Relaxed point defects in BiLiNi30O32 (P4/mmm)

Each is one defect in a periodic cell, named by the atoms that it adds and removes. Nearby atoms may have rearranged, and its site needn't be the most stable one. Unless it was free, the lattice is the bulk crystal's, which may come from another functional.

One Ni vacancy (Bi2Li2Ni59O64, net moment 4 μB), relaxed in r2SCAN+U:
127
Lattice="-0.0099 8.431 8.4166 8.421 8.421 16.8331 8.4308 8.4308 -0.0097" pbc="T T T"
Bi 0.116 0.116 0.001
Ni 2.103 4.151 2.059
O 4.209 4.209 2.09
Ni 4.209 6.305 2.104
O 6.325 6.325 2.09
O 2.082 2.082 2.232
Ni 0.025 2.159 2.183
Ni 6.3 8.433 2.163
O 8.424 8.424 2.192
Ni -0.005 4.216 4.21
O 2.111 4.223 4.209
Ni 4.203 4.203 4.193
O 4.215 6.305 4.201
Ni 6.327 6.327 4.198
Ni 4.211 8.43 4.202
O 6.254 8.423 4.198
Li 8.434 8.434 4.194
Ni 6.318 10.529 4.207
Ni 10.524 10.524 4.215
O 8.408 10.605 4.211
Ni 6.269 8.43 6.223
O 8.427 8.427 6.215
Ni 8.418 10.579 6.226
Ni 2.105 4.214 6.293
O 4.21 4.21 6.317
O 2.097 6.316 6.306
Ni 4.205 6.314 6.296
O 6.325 6.325 6.314
O 4.213 8.419 6.322
O 6.326 10.529 6.311
O 10.528 10.528 6.328
O 8.42 12.653 6.325
Ni 4.212 4.212 8.416
O 4.22 6.305 8.414
Ni 6.26 6.26 8.411
O 2.228 8.271 8.415
O 6.227 8.412 8.415
Bi 8.426 8.426 8.412
Ni 4.191 8.474 8.415
O 4.311 10.529 8.414
Ni 6.273 10.601 8.413
O 8.434 10.64 8.409
Ni 10.592 10.592 8.412
O 10.536 12.637 8.409
O 6.315 12.662 8.41
Ni 8.418 12.667 8.409
O 8.417 14.696 8.41
Ni 10.581 14.683 8.406
O 6.322 6.322 10.512
O 4.211 8.42 10.507
Ni 4.141 10.534 10.476
O 6.328 10.529 10.513
O 10.527 10.527 10.493
Ni 6.296 12.64 10.52
Ni 10.536 12.646 10.534
O 12.639 12.639 10.506
O 8.42 12.65 10.493
O 10.528 14.748 10.517
Ni 12.636 14.746 10.523
Ni 6.273 8.433 10.602
O 8.421 8.421 10.609
Ni 2.149 8.456 10.599
Ni 8.421 10.582 10.597
Ni 8.423 14.73 10.58
Ni 6.323 6.323 12.629
Ni 4.206 8.426 12.626
O 6.248 8.417 12.627
Li 8.432 8.432 12.63
O 4.213 10.542 12.625
Ni 6.313 10.525 12.617
Ni 10.519 10.519 12.602
O 8.403 10.6 12.612
O 6.295 12.646 12.617
Ni 8.42 12.642 12.619
O 10.536 12.648 12.618
Ni 12.63 12.63 12.629
O 8.413 14.685 12.615
Ni 10.519 14.749 12.623
O 12.641 14.731 12.62
O 10.595 16.839 12.628
O 8.42 8.42 14.633
O 10.504 10.504 14.595
Ni 8.42 14.7 14.639
Ni 10.569 16.849 14.643
Ni 6.289 8.422 14.66
Ni 4.205 10.536 14.709
O 6.306 10.528 14.723
Ni 8.446 10.579 14.653
Ni 6.304 12.636 14.713
O 8.41 12.644 14.738
O 12.632 12.632 14.732
Ni 12.632 14.728 14.716
O 14.748 14.748 14.727
O 10.519 14.757 14.728
O 12.643 16.851 14.742
Ni 10.527 12.574 14.765
O 8.261 10.659 16.831
Ni 8.464 12.622 16.832
Ni 12.571 12.571 16.825
O 6.295 12.651 16.831
O 10.519 12.741 16.83
O 8.402 14.658 16.832
Ni 10.591 14.704 16.83
O 12.652 14.746 16.826
Ni 14.708 14.708 16.824
Ni 12.657 16.849 16.826
O 14.687 16.848 16.826
O 10.63 16.865 16.825
O 12.627 18.966 16.826
Ni 14.673 19.012 16.823
O 8.41 12.642 18.923
O 10.519 14.759 18.93
O 12.64 16.851 18.91
O 14.738 18.959 18.933
Ni 14.736 21.067 18.94
Ni 8.423 14.704 19.019
Ni 10.572 16.852 19.014
Ni 12.636 18.967 18.95
O 8.407 14.679 21.043
Ni 10.515 14.744 21.033
O 10.59 16.833 21.028
O 12.638 18.967 21.034
O 14.721 21.072 21.036
Ni 8.412 14.719 23.077
Ni 10.569 16.877 23.07
Ni 14.718 21.062 23.132
Ni 12.564 18.958 23.182
